Relaxed structures from a DFT study of Cr on Ga's site at the threading mixed (a+c) dislocation in GaN (P63mc)

They can include metastable forms and reference structures, such as a clean host or a free molecule. Learned potentials proposed many of the starting structures, and made any amorphous part.

The defect in the dipole's cell (CrGa335N336, net moment 1 μB), relaxed in r2SCAN:
672
Lattice="19.2073 -19.3712 2.4399 18.9034 19.3712 -3.2153 0 0 10.3674" pbc="T T T"
N 13.725 12.069 -2.032
N 21.718 9.215 -1.767
N 16.972 11.991 -1.807
N 23.348 11.996 -1.782
N 20.186 11.982 -1.728
N 15.5 14.838 -1.706
N 18.754 14.764 -1.608
N 21.941 14.763 -1.611
Ga 28.039 7.456 -1.526
Ga 13.686 10.157 -1.483
Ga 15.301 7.286 -1.351
Ga 26.453 10.167 -1.377
N 20.64 17.537 -1.402
N 17.459 17.568 -1.397
Ga 26.614 4.721 -1.156
Ga 24.912 7.428 -1.212
Ga 16.907 10.113 -1.23
Ga 23.306 10.16 -1.174
Ga 15.36 12.941 -1.221
Ga 24.947 12.919 -1.178
Ga 18.552 7.347 -1.125
Ga 21.759 7.388 -1.085
Ga 20.125 10.131 -1.126
Ga 18.594 12.895 -1.08
Ga 21.789 12.907 -1.066
Ga 23.503 4.651 -0.959
Ga 20.33 4.612 -0.921
Ga 17.182 15.695 -0.934
Ga 20.382 15.673 -0.902
Ga 28.597 2.089 -0.836
Ga 22.287 1.869 -0.663
Ga 25.443 1.923 -0.742
Ga 19.091 18.449 -0.68
Ga 35.339 0.962 -0.614
Ga 32.189 1.237 -0.641
Ga 19.129 1.825 -0.64
N 32.586 4.799 -0.4
N 7.083 4.651 -0.269
Ga 12.845 0.542 -0.127
Ga 34.168 3.771 -0.126
N 10.357 4.583 -0.096
Ga 29.386 -3.467 0.029
Ga 9.882 0.847 0.038
N 8.867 7.413 -0.047
Ga 3.574 0.923 0.067
Ga 6.736 0.918 0.051
N 10.535 10.238 0.141
N 29.539 4.826 0.231
N 31.281 -4.37 0.253
Ga 16.779 -3.798 0.3
Ga 5.448 3.703 0.273
Ga 8.656 3.672 0.343
N 12.123 7.329 0.252
N 13.73 4.405 0.427
N 27.975 7.483 0.415
Ga 7.214 6.482 0.462
N 13.739 10.168 0.483
Ga 11.928 3.58 0.572
N 15.335 7.275 0.62
N 26.407 10.19 0.567
N 12.2 -4.77 0.718
Ga 31.186 4.143 0.654
Ga 10.429 6.422 0.661
N 24.889 7.425 0.733
N 16.93 10.116 0.734
N 15.404 12.962 0.742
Ga 15.394 -6.587 0.819
N 26.584 4.704 0.785
N 18.569 7.327 0.837
N 20.124 10.134 0.83
N 23.283 10.17 0.776
N 24.902 12.951 0.77
N 10.644 -7.435 0.876
Ga 31.273 -6.272 0.866
N 17.122 4.502 0.929
Ga 29.602 6.627 0.862
N 21.759 7.377 0.868
Ga 12.087 9.212 0.913
N 18.594 12.914 0.878
N 21.764 12.931 0.886
N 20.355 4.581 1.038
N 23.511 4.631 0.991
Ga 13.676 6.29 1.046
Ga 28.019 9.284 1.05
N 17.183 15.728 1.019
N 33.467 -1.665 1.051
N 28.668 2.035 1.118
N 20.353 15.708 1.051
N 7.555 -7.384 1.234
Ga 13.841 -4.059 1.176
N 25.477 1.897 1.215
Ga 15.292 9.162 1.234
Ga 13.727 12.039 1.17
Ga 12.276 -6.582 1.325
N 9.228 -4.663 1.266
N 35.355 1.014 1.346
N 32.216 1.312 1.309
N 15.999 1.643 1.344
N 19.154 1.782 1.319
N 22.317 1.839 1.293
Ga 26.498 6.544 1.295
Ga 24.882 9.254 1.337
N 19.056 18.494 1.273
Ga 33.13 -3.541 1.381
N 30.259 -0.608 1.37
Ga 28.184 3.859 1.366
Ga 16.957 6.393 1.419
Ga 18.523 9.193 1.431
Ga 16.962 11.971 1.412
Ga 10.694 -9.237 1.488
N 6.169 -4.604 1.505
N 27.315 -0.792 1.507
Ga 23.369 6.485 1.508
Ga 21.725 9.225 1.464
Ga 20.177 11.973 1.499
Ga 23.352 11.994 1.452
Ga 15.522 14.793 1.511
N 11.199 -1.982 1.561
N 21.054 -0.96 1.627
N 24.205 -0.911 1.568
Ga 15.584 3.517 1.581
Ga 25.123 3.749 1.649
Ga 20.191 6.448 1.55
Ga 18.744 14.742 1.613
Ga 21.927 14.748 1.618
N 8.061 -1.845 1.69
N 14.753 -1.362 1.695
N 17.884 -1.054 1.704
Ga 18.8 3.652 1.735
Ga 21.987 3.701 1.748
Ga 9.168 -6.501 1.777
Ga 10.832 -3.82 1.846
N 4.903 -1.828 1.775
Ga 35.138 -0.868 1.785
N 12.826 0.573 1.802
N 34.131 3.844 1.809
Ga 17.448 17.533 1.829
Ga 20.618 17.515 1.825
N 22.974 -3.705 1.892
N 26.116 -3.664 1.871
N 29.084 -3.3 1.898
Ga 32.07 -0.588 1.888
Ga 27.14 1.088 1.923
N 19.843 -3.748 1.991
N 3.598 0.946 2.022
N 6.759 0.945 2.005
N 9.895 0.888 1.989
Ga 20.79 0.914 2.05
Ga 23.952 0.961 1.997
Ga 30.418 1.699 2.047
N 23.071 -14.72 2.13
N 24.803 -6.46 2.134
Ga 7.773 -3.704 2.139
Ga 17.655 0.833 2.09
Ga 33.846 1.988 2.124
N 19.899 -14.724 2.195
N 23.265 -9.227 2.246
N 21.61 -6.49 2.162
N 16.755 -3.881 2.237
Cr 28.936 -1.583 2.183
Ga 14.647 0.581 2.243
N 5.472 3.726 2.231
N 21.628 -11.982 2.266
N 24.83 -11.961 2.254
N 20.088 -9.251 2.345
N 26.491 -9.184 2.314
N 28.061 -6.37 2.278
Ga 4.644 -3.688 2.271
Ga 22.683 -1.835 2.334
Ga 25.826 -1.786 2.284
N 8.686 3.705 2.305
N 16.78 -14.665 2.381
N 18.472 -11.974 2.424
N 18.465 -6.54 2.353
Ga 19.532 -1.882 2.413
Ga 12.873 -1.396 2.401
Ga 9.706 -0.998 2.389
N 7.236 6.498 2.423
Ga 19.614 -18.452 2.545
Ga 16.378 -2.035 2.519
Ga 3.356 -0.92 2.509
Ga 6.526 -0.925 2.462
N 11.959 3.601 2.529
N 31.041 3.743 2.463
N 16.935 -9.258 2.605
Ga 24.593 -4.583 2.604
N 10.463 6.435 2.627
Ga 21.478 -15.682 2.732
N 15.339 -11.933 2.738
Ga 21.454 -4.624 2.655
Ga 27.771 -4.473 2.666
Ga 11.56 1.704 2.72
Ga 2.048 1.848 2.748
Ga 8.385 1.824 2.735
Ga 5.215 1.856 2.723
Ga 18.337 -15.682 2.842
Ga 23.228 -7.372 2.818
N 15.336 -6.56 2.758
N 31.395 -6.256 2.846
Ga 18.369 -4.686 2.837
N 29.545 6.539 2.8
Ga 20.062 -12.921 2.939
Ga 23.225 -12.902 2.854
Ga 21.694 -10.154 2.927
Ga 24.877 -10.114 2.905
Ga 20.08 -7.413 2.93
Ga 26.446 -7.307 2.872
Ga 32.666 4.657 2.852
N 12.124 9.193 2.886
N 13.788 -9.238 2.998
N 13.721 -3.776 2.993
Ga 7.101 4.623 2.951
N 13.736 6.294 3.025
N 27.973 9.246 2.99
Ga 18.549 -10.167 3.106
Ga 28.091 -10.09 3.051
Ga 10.359 4.537 3.115
N 13.799 11.973 3.14
Ga 16.938 -12.892 3.169
N 12.207 -11.89 3.183
Ga 16.963 -7.442 3.22
Ga 29.712 -7.227 3.19
N 26.447 6.493 3.238
Ga 8.853 7.393 3.168
N 15.34 9.136 3.204
N 12.214 -6.525 3.265
Ga 15.309 -4.722 3.316
N 33.19 -3.526 3.327
N 28.09 3.75 3.309
N 24.858 9.235 3.283
Ga 10.499 10.212 3.342
Ga 15.414 -10.142 3.435
N 10.638 -9.203 3.429
N 16.989 6.367 3.384
N 18.544 9.183 3.391
N 21.722 9.213 3.417
N 17 11.971 3.377
N 23.353 11.994 3.401
N 15.535 3.519 3.524
Ga 29.683 4.752 3.491
N 20.185 6.423 3.507
N 23.338 6.452 3.458
Ga 12.079 7.297 3.46
N 20.198 11.977 3.456
N 15.636 14.814 3.474
Ga 13.839 -12.789 3.58
N 25.059 3.695 3.595
N 18.798 14.759 3.573
N 21.956 14.761 3.571
Ga 13.839 -7.444 3.659
N 9.108 -6.459 3.72
N 35.119 -0.821 3.737
N 18.764 3.618 3.694
N 21.939 3.658 3.702
Ga 13.761 4.416 3.66
Ga 28.04 7.452 3.66
Ga 13.717 10.11 3.694
Ga 31.528 -4.451 3.837
N 10.735 -3.735 3.781
N 32.091 -0.581 3.816
Ga 15.31 7.269 3.832
Ga 26.455 10.166 3.807
N 20.649 17.537 3.782
N 17.478 17.566 3.789
Ga 12.267 -10.101 3.855
N 27.056 1.016 3.878
N 30.302 1.384 3.944
Ga 15.393 12.926 3.946
Ga 12.349 -4.725 3.964
N 17.607 0.789 4.039
N 20.734 0.863 4.003
N 23.884 0.908 3.952
Ga 26.611 4.722 4.031
Ga 24.913 7.428 3.972
Ga 16.918 10.1 3.953
Ga 23.309 10.159 4.01
Ga 24.95 12.918 4.005
Ga 10.711 -7.413 4.12
N 7.707 -3.654 4.085
N 28.899 -1.647 4.084
N 33.842 2.079 4.074
Ga 17.084 4.547 4.144
Ga 18.556 7.341 4.058
Ga 21.76 7.387 4.099
Ga 20.13 10.127 4.057
Ga 18.609 12.891 4.1
Ga 21.796 12.907 4.116
N 4.595 -3.647 4.221
N 25.779 -1.832 4.238
N 14.609 0.55 4.176
Ga 23.5 4.653 4.225
Ga 17.234 15.686 4.245
N 22.627 -1.888 4.288
Ga 33.476 -1.743 4.273
N 12.818 -1.323 4.337
N 9.647 -0.946 4.348
Ga 20.33 4.611 4.263
Ga 20.403 15.672 4.28
N 19.478 -1.939 4.367
N 6.469 -0.878 4.418
Ga 25.43 1.933 4.444
Ga 28.577 2.091 4.356
N 19.633 -18.423 4.501
Ga 7.582 -7.382 4.476
Ga 9.259 -4.688 4.51
N 16.373 -2.116 4.469
N 3.308 -0.878 4.463
Ga 19.127 1.823 4.544
Ga 22.282 1.87 4.52
Ga 19.101 18.451 4.502
N 21.402 -4.669 4.605
N 24.571 -4.621 4.562
N 27.772 -4.55 4.608
Ga 30.302 -0.512 4.596
Ga 35.343 0.966 4.574
Ga 32.216 1.239 4.583
Ga 15.977 1.716 4.568
N 21.494 -15.66 4.686
Ga 6.165 -4.619 4.741
Ga 27.283 -0.762 4.738
N 11.498 1.789 4.677
N 2.001 1.89 4.701
N 5.172 1.897 4.678
N 8.347 1.873 4.691
N 18.338 -15.65 4.791
N 23.233 -12.888 4.808
N 23.206 -7.39 4.772
N 26.45 -7.336 4.837
N 18.289 -4.747 4.781
Ga 11.147 -2.069 4.795
Ga 24.177 -0.88 4.801
N 32.551 4.763 4.785
N 20.052 -12.906 4.888
N 21.678 -10.153 4.878
N 24.882 -10.116 4.863
N 20.032 -7.436 4.878
Ga 8.031 -1.878 4.916
Ga 14.725 -1.282 4.933
Ga 17.864 -0.994 4.927
Ga 21.029 -0.923 4.856
N 7.082 4.649 4.914
N 28.118 -10.098 5.018
Ga 4.877 -1.849 5.004
N 16.902 -12.874 5.111
N 18.51 -10.17 5.051
Ga 22.962 -3.675 5.126
Ga 26.13 -3.621 5.125
Ga 29.344 -3.481 5.072
Ga 12.845 0.541 5.056
Ga 34.163 3.774 5.06
N 10.357 4.58 5.087
N 8.865 7.405 5.136
N 16.891 -7.479 5.163
N 29.759 -7.258 5.169
Ga 19.833 -3.711 5.226
Ga 9.882 0.846 5.221
Ga 6.736 0.918 5.234
Ga 18.094 -17.513 5.257
N 15.189 -4.816 5.253
Ga 3.574 0.923 5.25
N 10.533 10.214 5.317
Ga 19.95 -14.759 5.429
Ga 23.106 -14.747 5.359
N 15.351 -10.172 5.376
Ga 21.61 -6.464 5.393
Ga 24.79 -6.426 5.355
N 29.549 4.799 5.427
N 12.124 7.32 5.436
N 13.753 -12.867 5.52
Ga 21.657 -11.991 5.499
Ga 24.839 -11.969 5.479
Ga 23.271 -9.214 5.476
Ga 26.475 -9.178 5.537
Ga 28.029 -6.353 5.504
Ga 16.777 -3.799 5.485
Ga 5.447 3.702 5.456
Ga 8.656 3.671 5.527
Ga 16.849 -14.72 5.621
Ga 20.113 -9.243 5.582
N 13.762 -7.483 5.599
Ga 18.485 -6.514 5.594
N 13.732 4.4 5.612
Ga 7.212 6.478 5.646
N 27.979 7.474 5.598
Ga 18.52 -11.994 5.663
N 31.852 -4.603 5.691
N 13.749 10.134 5.671
N 12.203 -10.14 5.795
Ga 16.979 -9.274 5.847
Ga 11.928 3.577 5.756
Ga 10.428 6.418 5.845
N 15.34 7.264 5.806
N 26.409 10.187 5.751
N 12.2 -4.771 5.902
Ga 31.177 4.066 5.886
N 24.891 7.422 5.917
N 16.933 10.107 5.919
N 15.405 12.945 5.923
Ga 15.394 -11.986 5.982
Ga 15.393 -6.589 6.003
N 26.587 4.696 5.972
Ga 29.604 6.607 6.046
N 18.571 7.324 6.021
N 20.126 10.132 6.014
N 23.284 10.169 5.96
N 24.903 12.95 5.954
N 10.645 -7.437 6.059
Ga 31.394 -6.383 6.084
N 17.124 4.498 6.114
N 21.76 7.376 6.052
Ga 12.085 9.199 6.097
N 18.597 12.912 6.061
N 21.765 12.93 6.07
Ga 13.843 -9.272 6.243
N 33.504 -1.699 6.234
N 20.355 4.58 6.222
N 23.512 4.629 6.176
Ga 13.676 6.285 6.231
Ga 28.02 9.277 6.233
N 17.199 15.723 6.21
N 20.359 15.707 6.236
N 28.633 2.013 6.3
Ga 12.272 -11.935 6.428
N 7.558 -7.385 6.418
N 9.23 -4.664 6.45
Ga 13.841 -4.06 6.36
N 25.468 1.891 6.402
Ga 15.299 9.146 6.423
Ga 13.753 11.979 6.37
Ga 12.277 -6.583 6.509
Ga 33.254 -3.605 6.547
N 30.284 -0.533 6.522
N 35.36 1.017 6.533
N 32.239 1.312 6.512
N 15.998 1.643 6.529
N 19.153 1.78 6.503
N 22.313 1.838 6.477
Ga 26.5 6.537 6.479
Ga 24.884 9.252 6.521
N 19.058 18.493 6.457
Ga 28.185 3.839 6.561
Ga 16.96 6.389 6.604
Ga 18.526 9.19 6.615
Ga 21.726 9.224 6.648
Ga 16.967 11.963 6.593
Ga 23.353 11.993 6.636
Ga 10.695 -9.239 6.672
N 6.175 -4.605 6.688
N 11.199 -1.982 6.745
N 27.315 -0.81 6.681
Ga 20.193 6.447 6.735
Ga 23.37 6.483 6.692
Ga 20.179 11.971 6.683
Ga 15.562 14.775 6.696
N 21.053 -0.962 6.812
N 24.202 -0.914 6.754
Ga 15.582 3.516 6.763
Ga 25.123 3.744 6.835
Ga 18.756 14.738 6.8
Ga 21.93 14.747 6.803
N 8.063 -1.845 6.873
N 14.752 -1.363 6.879
N 17.884 -1.055 6.889
Ga 18.8 3.65 6.92
Ga 21.987 3.7 6.932
Ga 9.169 -6.502 6.96
Ga 10.833 -3.82 7.03
N 29.299 -3.489 6.991
N 4.908 -1.828 6.959
Ga 35.15 -0.87 6.963
Ga 32.097 -0.634 7.046
N 12.826 0.574 6.986
N 34.139 3.856 6.993
Ga 17.451 17.533 7.012
Ga 20.62 17.515 7.01
N 22.983 -3.708 7.08
N 26.15 -3.663 7.077
Ga 27.125 1.053 7.11
N 18.049 -17.462 7.211
N 19.845 -3.749 7.176
N 3.601 0.947 7.205
N 6.761 0.946 7.189
N 9.896 0.888 7.173
Ga 20.788 0.912 7.234
Ga 23.947 0.957 7.182
Ga 30.339 1.425 7.151
N 23.07 -14.721 7.314
N 21.61 -6.491 7.345
N 24.803 -6.462 7.314
Ga 7.777 -3.704 7.323
Ga 17.655 0.832 7.273
Ga 33.847 1.999 7.315
N 19.898 -14.724 7.378
N 21.627 -11.982 7.45
N 24.828 -11.963 7.437
N 23.264 -9.227 7.43
N 16.755 -3.882 7.421
Ga 28.987 -1.672 7.357
Ga 14.647 0.58 7.427
N 5.473 3.726 7.414
N 20.086 -9.252 7.529
N 26.488 -9.191 7.499
N 18.463 -6.542 7.537
N 28.061 -6.401 7.469
Ga 4.652 -3.688 7.454
Ga 22.685 -1.838 7.519
Ga 25.843 -1.783 7.466
N 8.687 3.707 7.489
N 16.776 -14.665 7.564
N 18.469 -11.975 7.608
Ga 19.533 -1.883 7.597
Ga 12.873 -1.396 7.585
Ga 9.707 -0.998 7.572
Ga 6.528 -0.925 7.646
N 7.235 6.497 7.607
Ga 19.615 -18.452 7.729
Ga 16.378 -2.036 7.703
Ga 3.36 -0.919 7.693
N 11.959 3.604 7.713
N 31.067 3.773 7.702
N 16.931 -9.263 7.789
Ga 21.46 -4.625 7.839
Ga 24.617 -4.583 7.788
Ga 27.889 -4.466 7.808
N 10.464 6.439 7.812
Ga 21.477 -15.682 7.916
N 15.328 -11.946 7.923
N 15.334 -6.562 7.942
Ga 11.561 1.706 7.904
Ga 2.05 1.849 7.932
Ga 8.386 1.825 7.919
Ga 5.217 1.857 7.907
Ga 18.336 -15.68 8.026
Ga 23.224 -12.903 8.037
Ga 23.229 -7.37 7.999
Ga 18.37 -4.687 8.02
Ga 32.675 4.69 8.033
N 29.542 6.551 7.982
Ga 20.06 -12.921 8.122
Ga 21.693 -10.154 8.111
Ga 24.875 -10.117 8.089
Ga 20.079 -7.414 8.114
Ga 26.441 -7.31 8.053
N 31.404 -6.385 8.05
Ga 7.101 4.624 8.136
N 12.117 9.206 8.07
Ga 28.086 -10.102 8.233
N 13.784 -9.242 8.182
N 13.721 -3.778 8.178
N 13.733 6.301 8.209
N 27.971 9.249 8.173
Ga 18.548 -10.168 8.29
Ga 10.36 4.54 8.299
Ga 16.935 -12.892 8.353
N 12.201 -11.897 8.367
Ga 16.962 -7.445 8.403
Ga 29.677 -7.272 8.376
N 12.213 -6.526 8.448
N 26.447 6.493 8.422
Ga 8.851 7.394 8.352
N 15.316 9.168 8.392
Ga 15.309 -4.724 8.5
N 33.247 -3.553 8.512
N 28.094 3.747 8.5
N 24.856 9.235 8.467
Ga 10.488 10.213 8.534
Ga 15.409 -10.15 8.618
N 10.638 -9.206 8.613
N 16.981 6.378 8.569
N 23.338 6.451 8.642
Ga 12.079 7.305 8.645
N 18.535 9.192 8.576
N 15.534 3.522 8.707
Ga 29.689 4.756 8.659
N 20.182 6.426 8.691
Ga 13.824 -12.813 8.759
Ga 13.837 -7.447 8.843
Ga 31.687 -4.618 8.782
N 25.063 3.689 8.781
Ga 13.761 4.421 8.844
N 9.108 -6.46 8.903
N 35.119 -0.828 8.918
N 18.762 3.621 8.878
N 21.94 3.658 8.886
Ga 12.266 -10.109 9.04
N 10.736 -3.736 8.965
N 32.087 -0.608 8.986
Ga 12.349 -4.726 9.148
N 23.891 0.905 9.138
N 27.078 0.995 9.072
N 30.284 1.33 9.094
N 17.608 0.791 9.223
N 20.738 0.863 9.188
Ga 10.71 -7.416 9.304
N 7.708 -3.654 9.268
N 28.944 -1.742 9.33
N 33.835 2.075 9.266
Ga 17.08 4.553 9.327
N 4.597 -3.647 9.405
N 25.8 -1.835 9.427
N 14.61 0.551 9.36
N 22.637 -1.888 9.473
Ga 33.48 -1.746 9.46
N 12.819 -1.323 9.521
N 9.648 -0.945 9.532
N 19.483 -1.938 9.551
N 3.309 -0.877 9.647
N 6.47 -0.877 9.601
N 19.638 -18.421 9.684
Ga 7.583 -7.384 9.659
Ga 9.259 -4.689 9.694
N 24.594 -4.622 9.744
N 16.375 -2.115 9.653
N 21.411 -4.667 9.789
N 27.872 -4.544 9.797
Ga 30.301 -0.539 9.793
Ga 15.978 1.717 9.751
N 21.496 -15.659 9.869
Ga 6.166 -4.62 9.925
Ga 27.327 -0.795 9.91
N 11.498 1.79 9.861
N 2.001 1.89 9.885
N 5.172 1.897 9.862
N 8.347 1.874 9.875
N 18.342 -15.648 9.975
N 23.234 -12.887 9.992
N 24.881 -10.115 10.047
N 23.205 -7.388 9.955
N 26.44 -7.332 10.02
N 18.293 -4.745 9.964
Ga 11.147 -2.069 9.979
Ga 21.036 -0.923 10.038
Ga 24.191 -0.883 9.981
N 20.054 -12.905 10.071
N 21.678 -10.152 10.062
N 20.033 -7.434 10.061
Ga 8.031 -1.879 10.1
Ga 14.726 -1.281 10.117
Ga 17.867 -0.993 10.111
N 18.513 -10.167 10.235
N 28.113 -10.1 10.2
Ga 4.878 -1.849 10.188
N 16.907 -12.869 10.295
N 16.893 -7.475 10.346
N 29.718 -7.274 10.349
Ga 22.976 -3.675 10.306
Ga 26.17 -3.631 10.282
Ga 18.096 -17.512 10.441
N 15.191 -4.815 10.436
Ga 19.838 -3.71 10.409
Ga 23.107 -14.747 10.543
Ga 24.787 -6.426 10.542
Ga 19.952 -14.758 10.613
N 15.356 -10.162 10.558
Ga 21.611 -6.462 10.577
N 13.764 -12.841 10.698
Ga 21.659 -11.99 10.683
Ga 24.839 -11.969 10.663
Ga 23.271 -9.213 10.659
Ga 26.473 -9.177 10.719
Ga 28.017 -6.355 10.678
Ga 16.855 -14.715 10.805
Ga 18.524 -11.991 10.847
Ga 20.115 -9.241 10.765
N 13.762 -7.481 10.782
Ga 18.487 -6.511 10.777
N 12.203 -10.135 10.979
Ga 16.982 -9.269 11.03
Ga 15.402 -11.973 11.162
Ga 13.844 -9.269 11.425
Ga 12.273 -11.931 11.608
N 18.046 -17.463 12.395
